Relaxed surfaces of PtSi2 (Fm-3m)

Miller indices refer to the conventional cell with roughly a = 5.8 Å. A slab's termination, or an adsorbate's site, needn't be the most stable one. Unless it was free, the lattice is the bulk crystal's, which may come from another functional.

A (111) slab (3 Pt and 6 Si atoms), relaxed in RPBE:
9
Lattice="4.1291 0 0 -2.0646 3.5759 0 0 0 22.6485" pbc="T T F"
Si 2.065 1.192 7.237
Pt 0 0 8.005
Si 0 2.384 8.784
Si 0 0 10.478
Pt 0 2.384 11.324
Si 2.065 1.192 12.17
Si 0 2.384 13.865
Pt 2.065 1.192 14.643
Si 0 0 15.411

A (111) slab with H added as an adsorbate (1 H, 9 Pt and 18 Si atoms), relaxed in RPBE with the first 15 atoms held:
28
Lattice="0 7.1518 0 -6.1937 3.5759 0 0 0 22.6485" pbc="T T F"
Si -2.065 1.192 5.987
Si -4.129 4.768 5.987
Si 0 4.768 5.987
Pt 0 0 6.755
Pt -2.065 3.576 6.755
Pt -4.129 7.152 6.755
Si -4.129 2.384 7.534
Si 0 2.384 7.534
Si -2.065 5.96 7.534
Si 0 0 9.228
Si -2.065 3.576 9.228
Si -4.129 7.152 9.228
Pt -4.129 2.384 10.074
Pt 0 2.384 10.074
Pt -2.065 5.96 10.074
Si -2.065 1.192 10.95
Si -4.129 4.768 10.95
Si 0 4.768 10.95
Si -4.128 2.383 12.643
Si 0 2.385 12.643
Si -2.066 5.959 12.643
Pt -2.062 1.191 13.401
Pt -4.131 4.767 13.401
Pt 0 4.77 13.401
Si -2.065 3.576 14.202
Si -4.129 7.152 14.202
Si 0 0 14.31
H 0 0 15.816

A (111) slab with CO added as an adsorbate (1 C, 1 O, 9 Pt and 18 Si atoms), relaxed in RPBE with the first 15 atoms held:
29
Lattice="0 7.1518 0 -6.1937 3.5759 0 0 0 22.6485" pbc="T T F"
Si -2.065 1.192 5.987
Si -4.129 4.768 5.987
Si 0 4.768 5.987
Pt 0 0 6.755
Pt -2.065 3.576 6.755
Pt -4.129 7.152 6.755
Si -4.129 2.384 7.534
Si 0 2.384 7.534
Si -2.065 5.96 7.534
Si 0 0 9.228
Si -2.065 3.576 9.228
Si -4.129 7.152 9.228
Pt -4.129 2.384 10.074
Pt 0 2.384 10.074
Pt -2.065 5.96 10.074
Si -2.063 1.191 10.942
Si -4.131 4.767 10.944
Si 0 4.77 10.944
Si -4.081 2.359 12.626
Si -2.108 5.933 12.626
Si -6.192 6.014 12.626
Pt -2.036 1.177 13.403
Pt -4.154 4.753 13.405
Pt -6.191 8.376 13.404
Si -6.193 3.577 14.224
Si -2.061 3.577 14.249
Si -4.126 7.153 14.251
C -6.184 3.578 16.081
O -6.177 3.579 17.242

A (111) slab with CO added as an adsorbate (1 C, 1 O, 9 Pt and 18 Si atoms), relaxed in RPBE with the first 15 atoms held:
29
Lattice="0 7.1518 0 -6.1937 3.5759 0 0 0 22.6485" pbc="T T F"
Si -2.065 1.192 5.987
Si -4.129 4.768 5.987
Si 0 4.768 5.987
Pt 0 0 6.755
Pt -2.065 3.576 6.755
Pt -4.129 7.152 6.755
Si -4.129 2.384 7.534
Si 0 2.384 7.534
Si -2.065 5.96 7.534
Si 0 0 9.228
Si -2.065 3.576 9.228
Si -4.129 7.152 9.228
Pt -4.129 2.384 10.074
Pt 0 2.384 10.074
Pt -2.065 5.96 10.074
Si -2.065 1.192 10.91
Si -4.129 4.768 10.911
Si 0 4.768 10.911
Si -4.129 2.383 12.615
Si 0 2.383 12.614
Si -2.064 5.959 12.614
Pt -2.064 1.191 13.38
Pt -4.129 4.767 13.38
Pt 0 4.767 13.38
Si 0 0 14.141
Si -2.064 3.575 14.14
Si -4.129 7.152 14.141
C -3.212 4.317 18.5
O -3.77 5.295 18.675
